Rb2SrO2 (P-3m1)

Rb2SrO2 was derived from Na2SrO2 (P-3m1; itself a constructed crystal) by replacing Na by Rb.

PBEsol: plane-wave DFT (Quantum ESPRESSO), gave the structure
HSE06: hybrid DFT (VASP), at the PBEsol geometry
SevenNet-l3i5: machine-learned potential, relaxed for itself
r2SCAN: meta-GGA DFT (VASP), relaxed for itself

Computing times, on virtual CPUs of a shared AMD EPYC server
Method | k-points | One run
PBEsol (Quantum ESPRESSO) | 7×7×4 | 2.4 min on 1 CPU
r2SCAN (VASP) | 7×7×4 | not given
mBEEF (VASP) | 7×7×4 | not given
B1WC (VASP) | 4×4×2 | not given
HSE06 (VASP) | 4×4×2 | not given
SevenNet-l3i5 | n/a | under 1 s on 1 CPU
One run is the wall time to compute the 5-atom cell from scratch, at fixed geometry with those k-points, plus any analysis of its bands, orbitals and charges, which differs between methods.

An atom moved by 0.9 Å as the cell relaxed, so its bonds may not be those that it was built with. The cell's proportions changed by 62% as it relaxed.

Property | Method and value
Band gap (eV) | PBEsol gives 0.23, HSE06 gives 0.96, r2SCAN gives 0.59
Formation energy (eV/atom) | PBEsol gives −1.670, SevenNet-l3i5 gives −1.632, r2SCAN gives −1.782
Volume per atom (Å³) | PBEsol gives 25.20, SevenNet-l3i5 gives 26.93, r2SCAN gives 24.77
Bulk modulus (GPa) | r2SCAN gives 11
Harmonic-mean electron mass (m_e) | r2SCAN gives 0.342
Shear modulus (GPa) | r2SCAN gives 7
Highest TO phonon at Γ (cm⁻¹) | PBEsol gives 365, SevenNet-l3i5 gives 373, r2SCAN gives 378

The PBEsol gap is so narrow that the bands may be crossed or inverted. Local-orbital PBEsol+D3 in the program SIESTA disagrees on the volume per atom, giving 21.75 Å³.

At 0 K, PBEsol finds a vibration that is very soft or unstable, though PBEsol in the program VASP finds no imaginary vibration at the zone centre.

The crystal is trigonal (P-3m1). Its primitive cell in extended XYZ format, in Å:
5
Lattice="3.7869 0 0 -1.8935 3.2796 0 0 0 10.1461" pbc="T T T"
O 0 2.186 8.738
O 1.893 1.093 1.408
Rb 0 2.186 2.886
Rb 1.893 1.093 7.26
Sr 0 0 0

Rb has 3 O at 2.64 Å; Sr has 6 O at 2.60 Å.